Relaxed structures: P-3m1 Ba3MgNb2O9(11-20) on Fd-3m Ca2Ta2O7(110)

1 cell of Ba3MgNb2O9(11-20) on 1 of Ca2Ta2O7(110), with [0001] along [1-10]; the film is strained by +4.3% and +4.1% in the plane and −2.1% along its normal. The learned potential PET-MAD placed the film on the substrate, for up to three pairs of terminations. DFT then relaxed up to 6 Å on each side of the interface, with the rest of the substrate held and the rest of the film rigid, and the same atoms of each slab alone.

The interface (21 Ba, 20 Ca, 7 Mg, 14 Nb, 133 O and 20 Ta atoms), relaxed in r2SCAN+rVV10:
215
Lattice="7.3624 0 0 0 10.412 0 0 0 53.76" pbc="T T F"
O 1.496 2.85 7.425
O 5.858 2.854 7.427
Ta 7.36 3.796 7.923
Ca 3.674 3.957 7.933
O 1.374 5.404 8.182
O 5.997 5.409 8.181
O 3.683 6.171 9.341
Ca 1.878 1.303 9.546
Ca 5.479 1.301 9.548
O 0.001 7.269 9.65
O 3.678 2.781 9.691
O 7.361 3.283 9.724
Ta 1.757 6.418 9.736
Ta 5.605 6.418 9.737
O 3.68 10.106 9.68
O 7.361 0.306 9.876
O 2.258 7.916 10.891
O 5.108 7.92 10.893
O 1.47 5.216 11.12
O 5.891 5.217 11.121
Ta 3.681 9.238 11.299
Ca 0 9.182 11.431
Ta 0 3.818 11.597
Ca 3.681 3.782 11.654
O 1.455 2.666 11.942
O 5.905 2.667 11.942
O 2.255 0.044 11.959
O 5.104 0.046 11.96
O 0 0.595 13.355
Ta 1.841 1.302 13.355
Ta 5.522 1.302 13.355
O 3.681 2.008 13.355
O 0 4.611 13.355
O 3.681 5.206 13.355
Ca 1.841 6.508 13.355
Ca 5.522 6.508 13.355
O 0 7.809 13.355
O 3.681 8.404 13.355
O 2.261 0 14.775
O 5.101 0 14.775
O 1.42 2.603 14.775
O 5.943 2.603 14.775
Ta 0 3.905 15.195
Ca 3.681 3.905 15.195
Ca 0 9.111 15.195
Ta 3.681 9.111 15.195
O 1.42 5.206 15.616
O 5.943 5.206 15.616
O 2.261 7.809 15.616
O 5.101 7.809 15.616
O 0 0 17.036
Ca 1.841 1.302 17.036
Ca 5.522 1.302 17.036
O 3.681 2.603 17.036
O 0 3.198 17.036
O 3.681 5.801 17.036
Ta 1.841 6.508 17.036
Ta 5.522 6.508 17.036
O 0 7.214 17.036
O 3.681 9.817 17.036
O 1.42 5.206 18.456
O 5.943 5.206 18.456
O 2.261 7.809 18.456
O 5.101 7.809 18.456
Ta 0 3.905 18.876
Ca 3.681 3.905 18.876
Ca 0 9.111 18.876
Ta 3.681 9.111 18.876
O 2.261 0 19.297
O 5.101 0 19.297
O 1.42 2.603 19.297
O 5.943 2.603 19.297
O 3.685 5.276 20.649
Ca 1.897 6.614 20.583
O 7.355 0.591 20.686
Ta 1.812 1.292 20.736
Ta 5.508 1.262 20.672
O 3.675 2.008 20.68
O 0.016 4.636 20.744
O 0.027 7.822 20.736
O 3.698 8.434 20.736
Ca 5.495 6.611 20.796
O 1.386 2.626 22.118
O 5.907 2.653 22.058
O 2.246 10.393 22.116
O 5.181 10.401 22.104
Ca 3.579 3.792 22.242
Ta 7.19 3.949 22.571
Ca 0.072 9.092 22.577
Ta 3.721 9.188 22.757
O 1.502 5.101 23.148
O 5.99 5.308 23.099
O 2.312 7.835 23.199
O 5.166 7.884 23.178
O 3.844 2.57 24.008
Ca 5.587 1.225 24.144
Ca 1.938 1.37 24.243
O 3.759 10.101 24.324
O 7.226 3.09 24.37
Ta 1.814 6.397 24.404
O 0.096 10.405 24.387
O 0.113 7.383 24.55
O 3.704 6.08 24.727
Ta 5.6 6.781 24.759
Ca 4.049 3.952 25.525
O 6.178 5.218 25.764
O 2.038 3.16 26.055
O 1.371 5.604 26.142
Ta 0.226 3.681 26.218
O 5.246 7.819 26.297
Ba 0.191 9.317 26.528
O 0.244 1.647 26.816
O 5.545 2.964 26.83
O 2.791 9.837 26.869
Nb 3.794 8.906 28.041
O 5.313 0.177 28.063
O 0.263 4.019 28.137
O 2.923 7.246 28.126
Ba 2.606 1.841 28.192
Nb 6.287 1.783 28.234
Mg 1.608 5.649 28.202
Ba 5.295 5.609 28.244
O 2.937 4.565 29.399
O 0.282 1.274 29.501
O 5.211 2.787 29.527
O 0.283 6.461 29.524
O 5.261 8.004 29.513
O 2.992 9.736 29.535
Mg 1.491 0.29 30.917
O 2.833 2.145 30.932
Ba 0.258 3.817 30.91
Nb 3.894 3.802 30.934
O 5.197 5.38 30.912
Ba 2.802 7.271 30.935
Nb 6.603 7.375 30.855
Ba 5.178 0.242 30.984
O 0.253 8.944 30.992
O 0.203 1.212 32.348
O 5.192 2.919 32.317
O 2.813 4.622 32.288
O 0.204 6.426 32.291
O 5.19 8.125 32.315
O 2.814 9.829 32.344
O 5.189 0.316 33.727
Ba 2.753 2.033 33.728
Nb 6.503 2.052 33.727
O 0.206 3.678 33.724
Mg 1.508 5.521 33.727
Ba 5.19 5.523 33.727
O 2.816 7.368 33.728
Ba 0.264 9.012 33.725
Nb 3.877 8.996 33.727
O 0.204 1.22 35.112
O 5.19 2.919 35.136
O 5.192 8.125 35.138
O 2.813 9.828 35.109
O 2.814 4.623 35.165
O 0.203 6.418 35.168
Mg 1.508 0.315 36.547
Ba 5.19 0.317 36.548
O 2.816 2.162 36.549
Ba 0.264 3.806 36.546
Nb 3.877 3.79 36.547
O 5.189 5.522 36.547
Ba 2.753 7.239 36.548
Nb 6.503 7.258 36.547
O 0.206 8.884 36.544
O 2.813 4.622 37.929
O 0.204 6.426 37.932
O 0.203 1.212 37.989
O 5.192 2.919 37.958
O 5.19 8.125 37.956
O 2.814 9.829 37.985
O 5.189 0.316 39.368
Ba 2.753 2.033 39.369
Nb 6.503 2.052 39.368
O 0.206 3.678 39.365
Mg 1.508 5.521 39.368
Ba 5.19 5.523 39.368
O 2.816 7.368 39.369
Ba 0.264 9.012 39.366
Nb 3.877 8.996 39.367
O 2.813 9.828 40.75
O 0.204 1.22 40.753
O 5.19 2.919 40.776
O 2.814 4.623 40.806
O 0.203 6.418 40.809
O 5.192 8.125 40.778
Ba 0.264 3.854 42.078
Ba 2.739 7.257 42.136
Mg 1.569 0.272 42.203
Ba 5.153 0.273 42.242
O 2.906 2.103 42.187
Nb 3.914 3.761 42.215
O 5.17 5.488 42.161
Nb 6.461 7.34 42.208
O 0.17 8.937 42.223
O 0.412 1.374 43.537
O 5.089 7.972 43.468
O 2.798 4.557 43.63
O 0.109 6.48 43.645
O 2.892 9.748 43.647
O 5.175 3.103 43.675
Mg 1.412 5.457 44.68
Nb 6.749 2.096 44.913
Ba 5.215 5.604 44.866
O 5.381 0.743 44.998
O 0.091 3.968 45.042
Ba 2.863 1.645 45.058
O 2.609 7.051 45.059
Nb 3.617 8.655 45.2
Ba 0.019 9.204 45.396
O 5.164 8.098 46.098
O 0.378 1.412 46.264
O 2.651 9.685 46.328

The strained slab of P-3m1 Ba3MgNb2O9(11-20) alone (21 Ba, 7 Mg, 14 Nb and 63 O atoms), relaxed in r2SCAN+rVV10:
105
Lattice="7.3624 0 0 0 10.412 0 0 0 33.6" pbc="T T F"
O 2.668 9.685 7.024
O 0.413 1.421 7.11
O 5.167 8.111 7.261
Ba 0.024 9.203 7.977
Nb 3.625 8.659 8.161
O 5.399 0.744 8.35
Ba 2.871 1.656 8.324
O 0.079 3.982 8.3
O 2.612 7.055 8.296
Nb 6.766 2.101 8.45
Ba 5.206 5.594 8.485
Mg 1.416 5.457 8.674
O 5.188 3.098 9.686
O 2.807 4.547 9.716
O 0.114 6.476 9.717
O 2.912 9.759 9.71
O 0.424 1.386 9.834
O 5.1 7.977 9.885
Ba 5.163 0.287 11.116
Nb 3.919 3.767 11.149
Nb 6.471 7.35 11.148
O 0.174 8.946 11.121
Mg 1.579 0.285 11.164
O 2.917 2.101 11.168
O 5.167 5.486 11.192
Ba 2.755 7.264 11.22
Ba 0.257 3.867 11.274
O 2.817 4.626 12.545
O 0.208 6.43 12.548
O 0.207 1.216 12.604
O 5.196 2.923 12.573
O 5.194 8.129 12.571
O 2.817 9.833 12.601
O 5.192 0.32 13.983
Ba 2.756 2.037 13.984
Nb 6.507 2.056 13.983
O 0.209 3.682 13.98
Mg 1.512 5.525 13.983
Ba 5.194 5.527 13.984
O 2.819 7.372 13.984
Ba 0.267 9.016 13.982
Nb 3.88 9.001 13.983
O 0.208 1.224 15.368
O 5.194 2.923 15.392
O 2.817 4.627 15.421
O 0.207 6.422 15.425
O 5.196 8.129 15.394
O 2.817 9.832 15.365
Mg 1.512 0.319 16.804
Ba 5.194 0.321 16.804
O 2.819 2.166 16.805
Ba 0.267 3.81 16.802
Nb 3.88 3.795 16.803
O 5.192 5.526 16.804
Ba 2.756 7.243 16.805
Nb 6.507 7.262 16.803
O 0.209 8.888 16.801
O 0.207 1.216 18.245
O 5.196 2.923 18.214
O 2.817 4.626 18.186
O 0.208 6.43 18.189
O 5.194 8.129 18.212
O 2.817 9.833 18.242
O 5.192 0.32 19.624
Ba 2.756 2.037 19.625
Nb 6.507 2.056 19.624
O 0.209 3.682 19.621
Mg 1.512 5.525 19.624
Ba 5.194 5.527 19.625
O 2.819 7.372 19.625
Ba 0.267 9.016 19.622
Nb 3.88 9.001 19.624
O 0.208 1.224 21.009
O 5.194 2.923 21.033
O 5.196 8.129 21.035
O 2.817 9.832 21.006
O 2.817 4.627 21.062
O 0.207 6.422 21.065
Ba 0.268 3.858 22.334
O 2.91 2.107 22.443
O 5.174 5.492 22.417
Ba 2.742 7.261 22.392
Mg 1.572 0.276 22.459
Ba 5.157 0.277 22.499
Nb 3.917 3.765 22.471
Nb 6.464 7.344 22.465
O 0.173 8.941 22.479
O 5.093 7.976 23.724
O 0.415 1.378 23.794
O 5.179 3.107 23.931
O 2.801 4.561 23.886
O 0.112 6.484 23.901
O 2.896 9.752 23.904
Mg 1.416 5.461 24.936
Ba 5.219 5.609 25.122
Nb 6.753 2.1 25.17
O 5.384 0.747 25.254
Ba 2.866 1.649 25.314
O 0.095 3.972 25.299
O 2.613 7.055 25.316
Nb 3.62 8.659 25.456
Ba 0.023 9.209 25.652
O 5.168 8.102 26.355
O 0.381 1.416 26.52
O 2.655 9.689 26.584
